Relaxed structures: Im-3m Na(100) on I41/amd MoB(001)

5 cells of Na(100) on 9 of MoB(001), with [012] along [010]; the film is strained by −0.1% and −0.1% in the plane and +0.6% along its normal. The learned potential PET-MAD placed the film on the substrate, for up to three pairs of terminations. DFT then relaxed up to 6 Å on each side of the interface, with the rest of the substrate held and the rest of the film rigid, and the same atoms of each slab alone.

The interface (B54Mo54Na30), relaxed in r2SCAN+rVV10:
138
Lattice="9.3451 0 0 0 9.3451 0 0 0 38.4" pbc="T T F"
B 1.558 0.004 7.325
B 4.673 0.004 7.325
B 7.788 0.004 7.325
B 1.558 3.119 7.325
B 4.673 3.119 7.325
B 7.788 3.119 7.325
B 1.558 6.234 7.325
B 4.673 6.234 7.325
B 7.788 6.234 7.325
Mo 0 1.559 7.654
Mo 3.115 1.559 7.654
Mo 6.23 1.559 7.654
Mo 0 4.674 7.654
Mo 3.115 4.674 7.654
Mo 6.23 4.674 7.654
Mo 0 7.789 7.654
Mo 3.115 7.789 7.654
Mo 6.23 7.789 7.654
Mo 1.557 0 9.555
Mo 4.672 0 9.555
Mo 7.787 0 9.555
Mo 1.557 3.115 9.555
Mo 4.672 3.115 9.555
Mo 7.787 3.115 9.555
Mo 1.557 6.23 9.555
Mo 4.672 6.23 9.555
Mo 7.787 6.23 9.555
B 3.113 1.557 10.187
B 6.228 1.557 10.187
B 9.343 1.557 10.187
B 3.113 4.672 10.187
B 6.228 4.672 10.187
B 9.343 4.672 10.187
B 3.113 7.787 10.187
B 6.228 7.787 10.187
B 9.343 7.787 10.187
B 1.556 1.558 11.259
B 4.671 1.558 11.259
B 7.786 1.558 11.259
B 1.556 4.673 11.259
B 4.671 4.673 11.259
B 7.786 4.673 11.259
B 1.556 7.788 11.259
B 4.671 7.788 11.259
B 7.786 7.788 11.259
Mo 3.114 0.002 11.958
Mo 6.229 0.002 11.958
Mo 9.344 0.002 11.958
Mo 3.114 3.117 11.958
Mo 6.229 3.117 11.958
Mo 9.344 3.117 11.958
Mo 3.114 6.232 11.958
Mo 6.229 6.232 11.958
Mo 9.344 6.232 11.958
Mo 1.554 1.56 13.736
Mo 4.672 1.553 13.727
Mo 7.788 1.559 13.738
Mo 1.556 4.672 13.735
Mo 4.671 4.681 13.729
Mo 7.788 4.672 13.734
Mo 1.558 7.79 13.732
Mo 4.672 7.788 13.741
Mo 7.786 7.791 13.733
B 3.115 0.003 14.446
B 6.23 0.002 14.446
B 9.342 0 14.444
B 3.109 3.116 14.437
B 6.234 3.116 14.437
B 0 6.233 14.438
B 3.116 6.231 14.447
B 6.226 6.231 14.447
B 9.344 3.116 14.452
B 3.113 1.559 15.501
B 6.229 1.559 15.5
B 9.343 1.559 15.501
B 3.113 4.673 15.5
B 6.229 4.673 15.5
B 9.344 4.673 15.5
B -0.001 7.789 15.502
B 3.115 7.79 15.502
B 6.228 7.788 15.502
Mo 4.671 3.117 16.127
Mo 1.554 0.002 16.157
Mo 4.673 0.005 16.163
Mo 7.785 0 16.166
Mo 1.558 3.116 16.172
Mo 7.784 3.118 16.171
Mo 1.556 6.231 16.154
Mo 4.669 6.226 16.175
Mo 7.789 6.229 16.15
Mo 3.112 1.557 18.034
Mo 6.231 1.562 18.035
Mo 9.327 1.562 17.998
Mo 0.012 4.668 18.005
Mo 3.111 4.674 18.032
Mo 6.227 4.673 18.031
Mo 3.124 7.801 18.003
Mo 6.228 7.775 17.997
Mo 9.344 7.788 18.048
B 4.674 3.115 18.319
B 1.546 6.229 18.41
B 7.787 6.235 18.399
B 1.558 9.34 18.421
B 4.671 0.006 18.459
B 7.788 0.001 18.456
B 1.562 3.113 18.496
B 7.782 3.121 18.492
B 4.667 6.228 18.512
Na 1.183 1.271 20.768
Na 4.501 3.185 20.813
Na 8.052 5.053 20.77
Na 2.665 6.636 20.782
Na 6.206 8.985 20.762
Na 9.151 7.87 22.646
Na 7.441 2.228 22.689
Na 1.645 4.047 22.885
Na 5.426 6.04 22.877
Na 3.609 0.288 22.989
Na 4.567 3.163 24.847
Na 0.752 1.249 24.904
Na 8.232 5.052 24.869
Na 2.571 6.866 24.896
Na 6.459 8.798 24.898
Na 3.581 0.353 26.957
Na 7.319 2.222 26.957
Na 1.712 4.091 26.957
Na 5.45 5.96 26.957
Na 9.188 7.829 26.957
Na 0.769 1.277 29.045
Na 4.507 3.146 29.045
Na 8.245 5.015 29.045
Na 2.638 6.884 29.045
Na 6.376 8.753 29.045
Na 3.574 0.345 31.162
Na 7.311 2.214 31.162
Na 1.704 4.083 31.162
Na 5.442 5.952 31.162
Na 9.181 7.821 31.162

The strained slab of Im-3m Na(100) alone (Na30), relaxed in r2SCAN+rVV10:
30
Lattice="9.3451 0 0 0 9.3451 0 0 0 24" pbc="T T F"
Na 0.786 1.291 6.736
Na 4.52 3.15 6.741
Na 8.263 5.021 6.744
Na 2.649 6.89 6.744
Na 6.392 8.751 6.736
Na 3.578 0.346 8.895
Na 7.33 2.211 8.896
Na 1.724 4.089 8.903
Na 5.457 5.954 8.896
Na 9.194 7.832 8.899
Na 0.782 1.287 10.974
Na 4.524 3.151 10.962
Na 8.258 5.024 10.964
Na 2.653 6.894 10.968
Na 6.384 8.759 10.965
Na 3.587 0.354 13.058
Na 7.325 2.223 13.058
Na 1.718 4.092 13.058
Na 5.456 5.961 13.058
Na 9.194 7.83 13.058
Na 0.774 1.278 15.147
Na 4.513 3.147 15.147
Na 8.251 5.016 15.147
Na 2.643 6.885 15.147
Na 6.381 8.754 15.147
Na 3.579 0.346 17.264
Na 7.317 2.215 17.264
Na 1.71 4.084 17.264
Na 5.448 5.953 17.264
Na 9.186 7.822 17.264
